Relaxed structures: Fm-3m ZrC(100) on Cmcm ZrGe2(010)

5 cells of ZrC(100) on 4 of ZrGe2(010), with [031] along [001]; the film is strained by +2.4% and +1.1% in the plane and −0.6% along its normal. The learned potential PET-MAD placed the film on the substrate, for up to three pairs of terminations. DFT then relaxed up to 6 Å on each side of the interface, with the rest of the substrate held and the rest of the film rigid, and the same atoms of each slab alone.

The interface (25 C, 32 Ge and 41 Zr atoms), relaxed in r2SCAN+rVV10:
98
Lattice="7.5247 0 0 0 7.62 0 0 0 38.4" pbc="T T F"
Ge 2.824 0.004 6.933
Ge 6.586 0.004 6.933
Ge 0.939 1.903 6.909
Ge 4.702 1.903 6.909
Ge 2.824 3.814 6.933
Ge 6.586 3.814 6.933
Ge 0.939 5.713 6.909
Ge 4.702 5.713 6.909
Zr 2.82 1.9 9.221
Zr 6.582 1.9 9.221
Zr 2.82 5.71 9.221
Zr 6.582 5.71 9.221
Ge 0.939 3.805 9.71
Ge 4.701 3.805 9.71
Ge 0.939 7.615 9.71
Ge 4.701 7.615 9.71
Ge 2.822 0 11.562
Ge 6.584 0 11.562
Ge 2.822 3.81 11.562
Ge 6.584 3.81 11.562
Zr 0.941 1.905 12.287
Zr 4.703 1.905 12.287
Zr 0.941 5.715 12.287
Zr 4.703 5.715 12.287
Ge 0.941 0 14.466
Ge 4.703 0 14.466
Ge 2.822 1.905 14.476
Ge 6.584 1.905 14.476
Ge 0.941 3.81 14.466
Ge 4.703 3.81 14.466
Ge 2.822 5.715 14.476
Ge 6.584 5.715 14.476
Zr 2.827 3.851 16.634
Zr 2.82 7.579 16.634
Zr 6.585 0.073 16.652
Zr 6.588 3.738 16.653
Ge 0.89 5.735 17.372
Ge 4.76 5.697 17.371
Ge 1.116 1.928 17.596
Ge 4.533 1.881 17.596
Ge 6.587 1.906 19.008
Ge 2.825 5.717 19.083
Ge 6.592 5.717 19.221
Zr 4.869 3.72 19.748
Zr 1.025 3.938 19.728
Zr 4.631 7.492 19.727
Zr 0.782 0.099 19.763
Ge 2.832 1.907 20.506
C 7.478 0.346 22.107
C 5.727 3.467 22.108
C 1.291 4.821 22.125
C 4.385 6.609 22.12
Zr 6.6 5.714 22.188
Zr 5.101 1.223 22.376
Zr 0.582 2.59 22.381
Zr 3.511 4.193 22.378
Zr 2.168 7.238 22.378
C 2.84 1.906 22.486
C 6.602 5.716 24.515
Zr 7.359 0.348 24.602
C 5.124 1.149 24.57
Zr 2.841 1.905 24.642
C 0.556 2.663 24.572
Zr 5.845 3.463 24.602
C 3.588 4.221 24.57
Zr 1.305 4.951 24.6
Zr 4.376 6.481 24.6
C 2.093 7.21 24.57
C 7.355 0.382 26.923
Zr 5.098 1.144 26.923
C 2.84 1.906 26.923
Zr 0.583 2.668 26.923
C 5.85 3.43 26.923
Zr 3.593 4.192 26.923
C 1.335 4.954 26.923
Zr 6.603 5.716 26.923
C 4.345 6.478 26.923
Zr 2.088 7.24 26.923
Zr 7.354 0.383 29.23
Zr 2.839 1.907 29.23
Zr 5.849 3.431 29.23
Zr 1.334 4.955 29.23
Zr 4.344 6.479 29.23
C 5.095 1.141 29.264
C 0.581 2.665 29.264
C 3.59 4.189 29.264
C 6.6 5.713 29.264
C 2.086 7.237 29.264
Zr 5.095 1.143 31.5
Zr 0.58 2.667 31.5
Zr 3.59 4.191 31.5
Zr 6.6 5.715 31.5
Zr 2.085 7.239 31.5
C 7.355 0.378 31.57
C 2.841 1.902 31.57
C 5.851 3.426 31.57
C 1.336 4.95 31.57
C 4.346 6.474 31.57

The strained slab of Fm-3m ZrC(100) alone (25 C and 25 Zr atoms), relaxed in r2SCAN+rVV10:
50
Lattice="7.5247 0 0 0 7.62 0 0 0 22.4" pbc="T T F"
C 7.367 0.383 6.582
Zr 5.11 1.145 6.615
C 2.852 1.907 6.582
Zr 0.595 2.669 6.615
C 5.862 3.431 6.581
Zr 3.605 4.193 6.615
C 1.347 4.955 6.582
Zr 6.615 5.717 6.615
C 4.357 6.479 6.581
Zr 2.1 7.241 6.615
C 5.11 1.145 8.85
C 0.595 2.669 8.85
C 3.605 4.193 8.85
C 6.615 5.717 8.85
C 2.1 7.241 8.85
Zr 7.367 0.384 8.872
Zr 2.852 1.907 8.872
Zr 5.862 3.432 8.872
Zr 1.347 4.955 8.872
Zr 4.357 6.479 8.872
C 7.367 0.384 11.201
Zr 5.11 1.145 11.201
C 2.852 1.907 11.201
Zr 0.595 2.67 11.201
C 5.862 3.432 11.201
Zr 3.605 4.194 11.201
C 1.347 4.955 11.201
Zr 6.615 5.717 11.201
C 4.357 6.479 11.201
Zr 2.1 7.241 11.201
Zr 7.366 0.385 13.508
C 5.107 1.143 13.542
Zr 2.851 1.909 13.508
C 0.592 2.667 13.542
Zr 5.861 3.433 13.508
C 3.602 4.191 13.542
Zr 1.346 4.957 13.508
C 6.612 5.715 13.542
Zr 4.356 6.481 13.508
C 2.097 7.239 13.542
C 7.367 0.38 15.848
Zr 5.106 1.144 15.778
C 2.852 1.904 15.848
Zr 0.592 2.668 15.778
C 5.862 3.428 15.848
Zr 3.602 4.192 15.778
C 1.348 4.952 15.848
Zr 6.611 5.716 15.778
C 4.357 6.476 15.848
Zr 2.097 7.24 15.778

The interface (25 C, 32 Ge and 41 Zr atoms), relaxed in r2SCAN+rVV10:
98
Lattice="7.5247 0 0 0 7.62 0 0 0 38.4" pbc="T T F"
Ge 2.821 1.904 6.743
Ge 6.583 1.904 6.743
Ge 2.821 5.714 6.743
Ge 6.583 5.714 6.743
Zr 0.938 -0.001 7.42
Zr 4.7 -0.001 7.42
Zr 0.938 3.809 7.42
Zr 4.7 3.809 7.42
Ge 2.824 0 9.583
Ge 6.586 0 9.583
Ge 0.943 1.905 9.568
Ge 4.705 1.905 9.568
Ge 2.824 3.81 9.583
Ge 6.586 3.81 9.583
Ge 0.943 5.715 9.568
Ge 4.705 5.715 9.568
Zr 2.822 1.905 11.776
Zr 6.584 1.905 11.776
Zr 2.822 5.715 11.776
Zr 6.584 5.715 11.776
Ge 0.941 0 12.501
Ge 4.703 0 12.501
Ge 0.941 3.81 12.501
Ge 4.703 3.81 12.501
Ge 2.822 0 14.249
Ge 6.584 0 14.249
Ge 2.822 3.81 14.249
Ge 6.584 3.81 14.249
Zr 0.941 1.905 14.974
Zr 4.703 1.905 14.974
Zr 0.941 5.715 14.974
Zr 4.703 5.715 14.974
Ge 0.962 0.03 17.123
Ge 6.556 1.926 17.134
Ge 6.613 5.695 17.134
Ge 4.683 7.591 17.124
Ge 2.816 1.937 17.246
Ge 0.977 3.817 17.235
Ge 4.668 3.804 17.236
Ge 2.828 5.685 17.247
Zr 6.586 0.001 19.132
Zr 2.822 0.002 19.266
Zr 6.585 3.809 19.259
Zr 2.823 3.811 19.793
Ge 4.641 1.561 20.392
Ge 0.596 1.975 20.389
Ge 5.055 5.645 20.393
Ge 1.006 6.061 20.392
Zr 6.585 0.002 22.431
C 4.365 0.847 22.398
C 7.417 2.255 22.398
C 2.823 3.812 22.361
C 5.754 5.37 22.401
C 1.282 6.777 22.397
Zr 2.183 1.541 22.503
Zr 5.069 3.168 22.5
Zr 0.577 4.457 22.5
Zr 3.464 6.083 22.502
C 6.586 0.003 24.679
Zr 4.339 0.787 24.747
C 2.086 1.528 24.73
Zr 7.359 2.277 24.747
C 5.081 3.065 24.729
C 0.566 4.56 24.729
Zr 5.812 5.348 24.746
C 3.561 6.097 24.73
Zr 1.307 6.838 24.747
Zr 2.823 3.812 24.776
Zr 6.585 0.003 27.073
C 4.328 0.764 27.073
Zr 2.071 1.526 27.073
C 7.338 2.288 27.073
Zr 5.081 3.05 27.073
C 2.823 3.812 27.073
Zr 0.566 4.574 27.073
C 5.833 5.336 27.073
Zr 3.576 6.098 27.073
C 1.318 6.861 27.073
C 6.583 0 29.414
Zr 4.327 0.766 29.379
C 2.068 1.524 29.414
Zr 7.337 2.29 29.379
C 5.078 3.048 29.414
Zr 2.822 3.814 29.379
C 0.563 4.572 29.414
Zr 5.832 5.338 29.379
C 3.573 6.096 29.414
Zr 1.317 6.862 29.379
Zr 6.582 0.002 31.65
Zr 2.068 1.526 31.65
Zr 5.077 3.05 31.65
Zr 0.563 4.574 31.65
Zr 3.572 6.097 31.65
C 4.328 0.761 31.72
C 7.338 2.285 31.72
C 2.823 3.809 31.72
C 5.833 5.333 31.72
C 1.319 6.857 31.72

The interface (25 C, 32 Ge and 41 Zr atoms), relaxed in r2SCAN+rVV10:
98
Lattice="7.5247 0 0 0 7.62 0 0 0 38.4" pbc="T T F"
Ge 0.941 1.902 7.037
Ge 4.703 1.902 7.037
Ge 0.941 5.712 7.037
Ge 4.703 5.712 7.037
Zr 2.82 3.808 7.133
Zr 6.582 3.808 7.133
Zr 2.82 7.618 7.133
Zr 6.582 7.618 7.133
Ge 2.82 1.903 9.16
Ge 6.582 1.903 9.16
Ge 2.82 5.713 9.16
Ge 6.582 5.713 9.16
Zr 0.94 3.807 9.962
Zr 4.702 3.807 9.962
Zr 0.94 7.617 9.962
Zr 4.702 7.617 9.962
Ge 2.822 0 12.124
Ge 6.584 0 12.124
Ge 0.941 1.905 12.114
Ge 4.703 1.905 12.114
Ge 2.822 3.81 12.124
Ge 6.584 3.81 12.124
Ge 0.941 5.715 12.114
Ge 4.703 5.715 12.114
Zr 2.822 1.905 14.303
Zr 6.584 1.905 14.303
Zr 2.822 5.715 14.303
Zr 6.584 5.715 14.303
Ge 0.941 0 15.028
Ge 4.703 0 15.028
Ge 0.941 3.81 15.028
Ge 4.703 3.81 15.028
Ge 2.912 3.885 16.808
Ge 6.501 3.903 16.824
Ge 2.904 7.526 16.823
Ge 6.493 7.543 16.809
Zr 0.941 5.714 17.253
Zr 0.939 1.903 17.368
Zr 4.702 1.904 17.473
Zr 4.702 5.715 18.291
Ge 2.755 1.465 19.448
Ge 6.646 2.339 19.449
Ge 1.423 3.909 19.372
Ge 0.451 7.517 19.372
Ge 5.493 0.164 20.238
Ge 3.907 3.638 20.238
Ge 6.765 4.825 20.308
Ge 2.635 6.598 20.305
C 5.45 0.363 22.235
C 3.95 3.439 22.235
C 6.939 4.939 22.278
C 2.46 6.482 22.276
Zr 3.158 1.189 22.376
C 0.937 1.901 22.353
Zr 6.241 2.613 22.376
Zr 1.649 4.142 22.363
Zr 4.699 5.711 22.388
Zr 0.225 7.28 22.363
Zr 5.447 0.38 24.649
C 3.203 1.146 24.595
C 6.195 2.656 24.595
Zr 3.952 3.422 24.649
C 1.685 4.194 24.584
Zr 6.962 4.953 24.642
C 4.699 5.711 24.579
Zr 2.437 6.469 24.643
C 0.189 7.229 24.584
Zr 0.937 1.901 24.666
C 5.452 0.377 26.957
Zr 3.194 1.139 26.957
C 0.937 1.901 26.957
Zr 6.204 2.663 26.957
C 3.947 3.425 26.957
Zr 1.689 4.187 26.957
C 6.957 4.949 26.957
Zr 4.699 5.711 26.957
C 2.442 6.473 26.957
Zr 0.184 7.235 26.957
Zr 5.45 0.378 29.263
C 3.192 1.137 29.298
Zr 0.936 1.902 29.263
C 6.202 2.66 29.298
Zr 3.945 3.426 29.263
C 1.687 4.184 29.298
Zr 6.955 4.95 29.263
C 4.697 5.708 29.298
Zr 2.441 6.474 29.263
C 0.182 7.232 29.298
Zr 3.191 1.138 31.534
Zr 6.201 2.662 31.534
Zr 1.686 4.186 31.534
Zr 4.696 5.71 31.534
Zr 0.181 7.234 31.534
C 5.452 0.373 31.604
C 0.937 1.897 31.604
C 3.947 3.421 31.604
C 6.957 4.945 31.604
C 2.442 6.469 31.604
